Relaxed crystal structures

CaCu2Zn3 (P6/mmm), relaxed in r2SCAN:
{"group": "P6/mmm", "cell": {"a": 5.221, "c": 4.087}, "sites": [["Ca", "1a", 0, 0, 0], ["Cu", "2c", "1/3", "2/3", 0], ["Zn", "3g", 0.5, 0, 0.5]]}

CaNi2Zn3 (P6/mmm), relaxed in r2SCAN:
{"group": "P6/mmm", "cell": {"a": 5.207, "c": 3.927}, "sites": [["Ca", "1a", 0, 0, 0], ["Ni", "2c", "1/3", "2/3", 0], ["Zn", "3g", 0.5, 0, 0.5]]}

CaPd2Zn3 (P6/mmm), relaxed in r2SCAN:
{"group": "P6/mmm", "cell": {"a": 5.334, "c": 4.206}, "sites": [["Ca", "1a", 0, 0, 0], ["Pd", "2c", "1/3", "2/3", 0], ["Zn", "3g", 0.5, 0, 0.5]]}

SrPd2Zn3 (P6/mmm), relaxed in r2SCAN:
{"group": "P6/mmm", "cell": {"a": 5.523, "c": 4.159}, "sites": [["Sr", "1a", 0, 0, 0], ["Pd", "2c", "1/3", "2/3", 0], ["Zn", "3g", 0.5, 0, 0.5]]}

CaPt2Zn3 (P6/mmm), relaxed in r2SCAN:
{"group": "P6/mmm", "cell": {"a": 5.383, "c": 4.148}, "sites": [["Ca", "1a", 0, 0, 0], ["Pt", "2c", "1/3", "2/3", 0], ["Zn", "3g", 0.5, 0, 0.5]]}

SrPt2Zn3 (P6/mmm), relaxed in r2SCAN:
{"group": "P6/mmm", "cell": {"a": 5.584, "c": 4.077}, "sites": [["Sr", "1a", 0, 0, 0], ["Pt", "2c", "1/3", "2/3", 0], ["Zn", "3g", 0.5, 0, 0.5]]}

NaPt2Zn3 (P6/mmm), relaxed in PBE:
{"group": "P6/mmm", "cell": {"a": 5.506, "c": 4.067}, "sites": [["Na", "1a", 0, 0, 0], ["Pt", "2c", "1/3", "2/3", 0], ["Zn", "3g", 0.5, 0, 0.5]]}

NaPd2Zn3 (P6/mmm), relaxed in PBE:
{"group": "P6/mmm", "cell": {"a": 5.483, "c": 4.096}, "sites": [["Na", "1a", 0, 0, 0], ["Pd", "2c", "1/3", "2/3", 0], ["Zn", "3g", 0.5, 0, 0.5]]}

NaPd2Zn3 (P6/mmm), relaxed in r2SCAN:
{"group": "P6/mmm", "cell": {"a": 5.4, "c": 4.051}, "sites": [["Na", "1a", 0, 0, 0], ["Pd", "2c", "1/3", "2/3", 0], ["Zn", "3g", 0.5, 0, 0.5]]}
